Relaxed structures from a DFT study of cyclo[CH2CH2CHCHCH2CHCHCH] adsorbed on Al-terminated θ-CuAl2(001)

They can include metastable forms and reference structures, such as a clean host or a free molecule. Learned potentials proposed many of the starting structures, and made any amorphous part.

A slab (Al64C8Cu24H11), relaxed in rev-vdW-DF2 with the first 48 atoms held:
107
Lattice="12.0884 0 0 0 12.0884 0 0 0 27.5" pbc="T T F"
Al 3.979 0.957 6
Al 10.023 0.957 6
Al 0.957 2.065 6
Al 7.001 2.065 6
Al 5.088 3.979 6
Al 11.132 3.979 6
Al 2.065 5.088 6
Al 8.11 5.088 6
Al 3.979 7.001 6
Al 10.023 7.001 6
Al 0.957 8.11 6
Al 7.001 8.11 6
Al 5.088 10.023 6
Al 11.132 10.023 6
Al 2.065 11.132 6
Al 8.11 11.132 6
Cu 0 0 7.218
Cu 6.044 0 7.218
Cu 3.022 3.022 7.218
Cu 9.066 3.022 7.218
Cu 0 6.044 7.218
Cu 6.044 6.044 7.218
Cu 3.022 9.066 7.218
Cu 9.066 9.066 7.218
Al 2.065 0.957 8.435
Al 8.11 0.957 8.435
Al 5.088 2.065 8.435
Al 11.132 2.065 8.435
Al 0.957 3.979 8.435
Al 7.001 3.979 8.435
Al 3.979 5.088 8.435
Al 10.023 5.088 8.435
Al 2.065 7.001 8.435
Al 8.11 7.001 8.435
Al 5.088 8.11 8.435
Al 11.132 8.11 8.435
Al 0.957 10.023 8.435
Al 7.001 10.023 8.435
Al 3.979 11.132 8.435
Al 10.023 11.132 8.435
Cu 0 0 9.653
Cu 6.044 0 9.653
Cu 3.022 3.022 9.653
Cu 9.066 3.022 9.653
Cu 0 6.044 9.653
Cu 6.044 6.044 9.653
Cu 3.022 9.066 9.653
Cu 9.066 9.066 9.653
Al 10.005 0.937 10.793
Al 0.981 2.041 10.845
Al 6.966 2.062 10.795
Al 5.079 3.95 10.803
Al 11.156 3.96 10.795
Al 2.066 5.091 10.819
Al 8.108 5.089 10.842
Al 3.956 6.984 10.808
Al 0.965 8.129 10.792
Al 6.989 8.122 10.797
Al 5.077 10.028 10.82
Al 11.169 10.018 10.79
Al 8.12 11.138 10.805
Al 3.959 0.932 10.884
Al 10.028 7.002 10.85
Al 2.064 11.142 10.957
Cu 0.006 -0.001 12.098
Cu 3.026 3.011 12.146
Cu 9.021 3.024 12.115
Cu 6.042 6.002 12.123
Cu 12.081 6.068 12.129
Cu 3.013 9.077 12.145
Cu 9.121 9.058 12.125
Cu 6.031 12.081 12.12
Al 6.791 3.768 13.038
Al 11.374 8.325 13.043
Al 8.133 0.913 13.088
Al 11.115 2.108 13.053
Al 0.9 3.961 13.091
Al 3.922 5.137 13.095
Al 9.985 5.11 13.104
Al 2.06 7.013 13.135
Al 8.134 6.973 13.107
Al 5.143 8.104 13.063
Al 7.014 9.96 13.056
Al 10.027 11.162 13.103
Al 4.086 11.021 13.243
Al 1.983 1.066 13.304
Al 4.924 1.889 13.41
Al 1.118 10.232 13.529
H 0.418 0.795 15.124
C 1.492 0.548 15.224
C 1.561 11.101 15.337
H 5.978 0.017 15.433
C 4.191 11.001 15.367
H 3.033 3.017 15.491
H 4.917 10.179 15.463
C 4.894 0.153 15.558
C 4.557 1.507 15.67
H 5.443 2.129 15.864
H 2.832 9.48 15.965
C 2.852 10.585 15.981
H 0.726 10.75 15.982
C 3.295 2.186 16.175
C 2.043 1.346 16.421
H 1.263 2.046 16.765
H 3.57 2.684 17.124
H 2.872 10.857 17.055
H 2.23 0.668 17.272

A slab (Al64C8Cu24H11), relaxed in rev-vdW-DF2 with the first 48 atoms held:
107
Lattice="12.0884 0 0 0 12.0884 0 0 0 27.5" pbc="T T F"
Al 3.979 0.957 6
Al 10.023 0.957 6
Al 0.957 2.065 6
Al 7.001 2.065 6
Al 5.088 3.979 6
Al 11.132 3.979 6
Al 2.065 5.088 6
Al 8.11 5.088 6
Al 3.979 7.001 6
Al 10.023 7.001 6
Al 0.957 8.11 6
Al 7.001 8.11 6
Al 5.088 10.023 6
Al 11.132 10.023 6
Al 2.065 11.132 6
Al 8.11 11.132 6
Cu 0 0 7.218
Cu 6.044 0 7.218
Cu 3.022 3.022 7.218
Cu 9.066 3.022 7.218
Cu 0 6.044 7.218
Cu 6.044 6.044 7.218
Cu 3.022 9.066 7.218
Cu 9.066 9.066 7.218
Al 2.065 0.957 8.435
Al 8.11 0.957 8.435
Al 5.088 2.065 8.435
Al 11.132 2.065 8.435
Al 0.957 3.979 8.435
Al 7.001 3.979 8.435
Al 3.979 5.088 8.435
Al 10.023 5.088 8.435
Al 2.065 7.001 8.435
Al 8.11 7.001 8.435
Al 5.088 8.11 8.435
Al 11.132 8.11 8.435
Al 0.957 10.023 8.435
Al 7.001 10.023 8.435
Al 3.979 11.132 8.435
Al 10.023 11.132 8.435
Cu 0 0 9.653
Cu 6.044 0 9.653
Cu 3.022 3.022 9.653
Cu 9.066 3.022 9.653
Cu 0 6.044 9.653
Cu 6.044 6.044 9.653
Cu 3.022 9.066 9.653
Cu 9.066 9.066 9.653
Al 3.978 0.95 10.819
Al 10.024 0.954 10.841
Al 0.966 2.092 10.805
Al 6.978 2.083 10.795
Al 5.066 4.002 10.843
Al 11.166 3.98 10.795
Al 8.128 5.107 10.792
Al 10.013 6.994 10.804
Al 0.967 8.101 10.821
Al 6.964 8.114 10.79
Al 5.079 10.003 10.791
Al 11.144 10.009 10.797
Al 2.087 11.145 10.81
Al 2.087 5.111 10.885
Al 8.104 11.13 10.851
Al 3.981 6.99 10.958
Cu 0.003 0.038 12.123
Cu 3.023 3.03 12.144
Cu 9.112 3.019 12.115
Cu 0.013 6.044 12.121
Cu 6.039 6.046 12.097
Cu 3.029 9.051 12.147
Cu 9.013 9.074 12.125
Cu 6.052 12.061 12.129
Al 11.336 2.268 13.039
Al 6.758 9.804 13.043
Al 2.123 0.904 13.094
Al 8.148 0.933 13.104
Al 5.149 2.082 13.088
Al 7.02 3.937 13.052
Al 9.998 5.13 13.088
Al 8.105 6.971 13.103
Al 11.117 8.165 13.058
Al 0.899 10.023 13.065
Al 3.985 11.115 13.136
Al 9.999 11.159 13.107
Al 1.956 7.103 13.244
Al 4.072 4.97 13.304
Al 1.122 4.138 13.402
Al 4.922 7.9 13.533
H 5.642 5.261 15.117
C 4.566 5.495 15.222
C 4.478 7.028 15.339
H 0.075 5.96 15.434
C 1.848 7.092 15.361
H 3.062 3.01 15.475
H 1.107 7.901 15.467
C 1.161 5.84 15.556
C 1.517 4.494 15.678
H 0.641 3.857 15.866
H 5.306 7.388 15.988
C 3.178 7.526 15.98
H 3.183 8.631 15.967
C 2.79 3.83 16.17
C 4.029 4.687 16.418
H 4.821 3.997 16.758
H 2.526 3.316 17.114
H 3.16 7.252 17.054
H 3.834 5.359 17.273

A slab (Al64C8Cu24H11), relaxed in rev-vdW-DF2 with the first 48 atoms held:
107
Lattice="12.0884 0 0 0 12.0884 0 0 0 27.5" pbc="T T F"
Al 3.979 0.957 6
Al 10.023 0.957 6
Al 0.957 2.065 6
Al 7.001 2.065 6
Al 5.088 3.979 6
Al 11.132 3.979 6
Al 2.065 5.088 6
Al 8.11 5.088 6
Al 3.979 7.001 6
Al 10.023 7.001 6
Al 0.957 8.11 6
Al 7.001 8.11 6
Al 5.088 10.023 6
Al 11.132 10.023 6
Al 2.065 11.132 6
Al 8.11 11.132 6
Cu 0 0 7.218
Cu 6.044 0 7.218
Cu 3.022 3.022 7.218
Cu 9.066 3.022 7.218
Cu 0 6.044 7.218
Cu 6.044 6.044 7.218
Cu 3.022 9.066 7.218
Cu 9.066 9.066 7.218
Al 2.065 0.957 8.435
Al 8.11 0.957 8.435
Al 5.088 2.065 8.435
Al 11.132 2.065 8.435
Al 0.957 3.979 8.435
Al 7.001 3.979 8.435
Al 3.979 5.088 8.435
Al 10.023 5.088 8.435
Al 2.065 7.001 8.435
Al 8.11 7.001 8.435
Al 5.088 8.11 8.435
Al 11.132 8.11 8.435
Al 0.957 10.023 8.435
Al 7.001 10.023 8.435
Al 3.979 11.132 8.435
Al 10.023 11.132 8.435
Cu 0 0 9.653
Cu 6.044 0 9.653
Cu 3.022 3.022 9.653
Cu 9.066 3.022 9.653
Cu 0 6.044 9.653
Cu 6.044 6.044 9.653
Cu 3.022 9.066 9.653
Cu 9.066 9.066 9.653
Al 3.95 0.929 10.81
Al 10.031 0.952 10.782
Al 7.004 2.054 10.836
Al 5.112 3.961 10.794
Al 8.133 5.125 10.79
Al 3.933 6.983 10.831
Al 0.945 8.123 10.755
Al 6.997 8.147 10.804
Al 5.078 10.031 10.825
Al 11.154 10.064 10.846
Al 8.144 11.134 10.762
Al 0.954 2.094 10.885
Al 11.143 3.944 10.884
Al 2.024 5.06 10.852
Al 10.065 7.041 10.896
Al 2.037 11.116 10.88
Cu 0.026 0.044 12.058
Cu 3.048 3.019 12.078
Cu 9.042 2.998 12.103
Cu 6.025 6.071 12.112
Cu 6.066 12.073 12.128
Cu 12.066 5.977 12.207
Cu 2.964 9.072 12.173
Cu 9.184 9.145 12.196
Al 8.248 0.684 13.015
Al 11.507 8.35 13.024
Al 5.139 2.101 13.091
Al 6.973 3.985 13.103
Al 3.953 5.093 13.1
Al 9.866 5.149 13.084
Al 2.074 6.953 13.124
Al 8.088 7.066 13.123
Al 5.134 8.187 13.076
Al 7.048 10.003 13.126
Al 3.945 11.193 13.063
Al 2.076 1.019 13.226
Al 10.765 1.678 13.328
Al 1.066 3.937 13.328
Al 1.184 10.423 13.598
Al 10.37 11.031 13.561
C 1.658 1.608 15.101
C 11.258 2.394 15.112
C 0.657 2.765 15.063
H 10.693 3.351 15.089
H 2.625 2.045 15.416
C 0.669 11.181 15.469
C 11.217 11.211 15.461
H 10.885 10.217 15.823
H 0.879 3.484 15.883
C 1.452 0.333 15.969
H 0.989 10.353 16.133
H 9.403 0.017 16.174
H 2.476 12.051 16.157
C 10.484 0.129 16.381
C 10.806 1.648 16.392
H 9.886 2.141 16.751
H 1.062 0.613 16.968
H 11.559 1.852 17.172
H 10.61 11.872 17.427

A slab (Al64C8Cu24H11), relaxed in rev-vdW-DF2 with the first 48 atoms held:
107
Lattice="12.0884 0 0 0 12.0884 0 0 0 27.5" pbc="T T F"
Al 3.979 0.957 6
Al 10.023 0.957 6
Al 0.957 2.065 6
Al 7.001 2.065 6
Al 5.088 3.979 6
Al 11.132 3.979 6
Al 2.065 5.088 6
Al 8.11 5.088 6
Al 3.979 7.001 6
Al 10.023 7.001 6
Al 0.957 8.11 6
Al 7.001 8.11 6
Al 5.088 10.023 6
Al 11.132 10.023 6
Al 2.065 11.132 6
Al 8.11 11.132 6
Cu 0 0 7.218
Cu 6.044 0 7.218
Cu 3.022 3.022 7.218
Cu 9.066 3.022 7.218
Cu 0 6.044 7.218
Cu 6.044 6.044 7.218
Cu 3.022 9.066 7.218
Cu 9.066 9.066 7.218
Al 2.065 0.957 8.435
Al 8.11 0.957 8.435
Al 5.088 2.065 8.435
Al 11.132 2.065 8.435
Al 0.957 3.979 8.435
Al 7.001 3.979 8.435
Al 3.979 5.088 8.435
Al 10.023 5.088 8.435
Al 2.065 7.001 8.435
Al 8.11 7.001 8.435
Al 5.088 8.11 8.435
Al 11.132 8.11 8.435
Al 0.957 10.023 8.435
Al 7.001 10.023 8.435
Al 3.979 11.132 8.435
Al 10.023 11.132 8.435
Cu 0 0 9.653
Cu 6.044 0 9.653
Cu 3.022 3.022 9.653
Cu 9.066 3.022 9.653
Cu 0 6.044 9.653
Cu 6.044 6.044 9.653
Cu 3.022 9.066 9.653
Cu 9.066 9.066 9.653
Al 3.964 0.942 10.796
Al 0.948 2.094 10.823
Al 6.973 2.103 10.813
Al 5.058 4.009 10.825
Al 11.149 3.979 10.806
Al 8.116 5.096 10.816
Al 10.026 6.968 10.82
Al 0.98 8.091 10.808
Al 7.006 8.109 10.832
Al 5.113 10.019 10.804
Al 11.166 9.996 10.813
Al 2.078 11.147 10.795
Al 8.14 11.153 10.802
Al 10.035 0.968 10.855
Al 3.937 6.964 10.884
Al 2.07 5.072 10.958
Cu 6.046 0.015 12.111
Cu 12.077 0.009 12.131
Cu 3.014 2.999 12.092
Cu 9.062 3.014 12.126
Cu 0.036 6.02 12.146
Cu 9.089 9.037 12.124
Cu 3.042 9.081 12.092
Cu 6.005 6.054 12.161
Al 5.199 8.241 13.05
Al 2.093 0.912 13.098
Al 8.142 0.914 13.096
Al 5.096 2.059 13.095
Al 11.269 2.232 13.062
Al 6.985 3.95 13.101
Al 8.196 6.903 13.088
Al 11.176 8.134 13.094
Al 0.952 10.025 13.088
Al 7.052 10.065 13.131
Al 9.986 11.143 13.1
Al 3.97 11.155 13.111
Al 10.068 5.04 13.16
Al 1.869 7.239 13.287
Al 1.075 4.056 13.445
Al 4.23 4.768 13.4
H 3.807 7.336 14.84
C 2.841 6.79 14.997
C 3.202 5.298 15.085
C 2.014 4.336 15.217
H 2.425 3.321 15.402
H 3.908 5.141 15.929
H 0.446 5.548 16.148
H 2.347 8.567 16.097
C 2.208 7.479 16.232
H 1.117 7.335 16.273
H 0.293 3.824 16.428
C 1.03 4.644 16.377
H 3.926 7.19 17.516
C 2.824 7.094 17.583
C 1.733 4.75 17.706
C 2.501 5.747 18.17
H 1.667 3.856 18.336
H 2.528 7.858 18.327
H 2.971 5.583 19.148

A slab (Al64C8Cu24H11), relaxed in rev-vdW-DF2 with the first 48 atoms held:
107
Lattice="12.0884 0 0 0 12.0884 0 0 0 27.5" pbc="T T F"
Al 3.979 0.957 6
Al 10.023 0.957 6
Al 0.957 2.065 6
Al 7.001 2.065 6
Al 5.088 3.979 6
Al 11.132 3.979 6
Al 2.065 5.088 6
Al 8.11 5.088 6
Al 3.979 7.001 6
Al 10.023 7.001 6
Al 0.957 8.11 6
Al 7.001 8.11 6
Al 5.088 10.023 6
Al 11.132 10.023 6
Al 2.065 11.132 6
Al 8.11 11.132 6
Cu 0 0 7.218
Cu 6.044 0 7.218
Cu 3.022 3.022 7.218
Cu 9.066 3.022 7.218
Cu 0 6.044 7.218
Cu 6.044 6.044 7.218
Cu 3.022 9.066 7.218
Cu 9.066 9.066 7.218
Al 2.065 0.957 8.435
Al 8.11 0.957 8.435
Al 5.088 2.065 8.435
Al 11.132 2.065 8.435
Al 0.957 3.979 8.435
Al 7.001 3.979 8.435
Al 3.979 5.088 8.435
Al 10.023 5.088 8.435
Al 2.065 7.001 8.435
Al 8.11 7.001 8.435
Al 5.088 8.11 8.435
Al 11.132 8.11 8.435
Al 0.957 10.023 8.435
Al 7.001 10.023 8.435
Al 3.979 11.132 8.435
Al 10.023 11.132 8.435
Cu 0 0 9.653
Cu 6.044 0 9.653
Cu 3.022 3.022 9.653
Cu 9.066 3.022 9.653
Cu 0 6.044 9.653
Cu 6.044 6.044 9.653
Cu 3.022 9.066 9.653
Cu 9.066 9.066 9.653
Al 11.134 3.932 10.735
Al 0.939 8.162 10.74
Al 3.946 0.947 10.771
Al 10.029 0.941 10.802
Al 0.952 2.041 10.809
Al 6.988 2.056 10.847
Al 5.079 3.968 10.826
Al 2.068 5.097 10.831
Al 8.123 5.083 10.819
Al 3.962 7.01 10.825
Al 10.021 6.99 10.822
Al 7.006 8.133 10.822
Al 5.096 10.036 10.839
Al 2.037 11.139 10.84
Al 8.132 11.125 10.759
Al 11.136 10.072 10.896
Cu 6.042 0.002 12.137
Cu 12.074 0.033 12.117
Cu 9.048 2.945 12.145
Cu -0.001 6.021 12.104
Cu 6.04 6.057 12.132
Cu 3.029 9.131 12.144
Cu 2.954 3.013 12.161
Cu 9.135 9.075 12.158
Al 0.69 3.797 12.932
Al 8.293 0.66 12.993
Al 11.363 8.21 12.962
Al 3.829 11.364 13.025
Al 5.051 2.084 13.115
Al 6.934 3.93 13.094
Al 10.025 5.019 13.102
Al 3.885 5.181 13.084
Al 8.193 6.924 13.085
Al 2.036 7.073 13.114
Al 5.176 8.205 13.084
Al 7.08 10.04 13.147
Al 1.843 1.098 13.432
Al 10.906 1.835 13.428
Al 1.141 10.232 13.412
Al 10.297 10.962 13.565
C 0.623 10.552 15.355
C 11.155 10.6 15.411
C 1.388 1.017 15.6
C 10.958 1.761 15.61
H 0.604 2.954 15.595
H 10.836 9.551 15.559
C 0.287 1.905 15.659
H 10.484 2.754 15.704
H 9.121 0.678 15.767
H 0.944 9.612 15.849
H 2.317 1.546 15.869
H 2.475 11.345 16.05
C 1.416 11.656 16.072
C 10.076 0.737 16.322
C 10.562 11.399 16.587
H 9.683 10.85 16.967
H 1.145 11.666 17.148
H 9.81 1.183 17.299
H 11.28 11.411 17.428
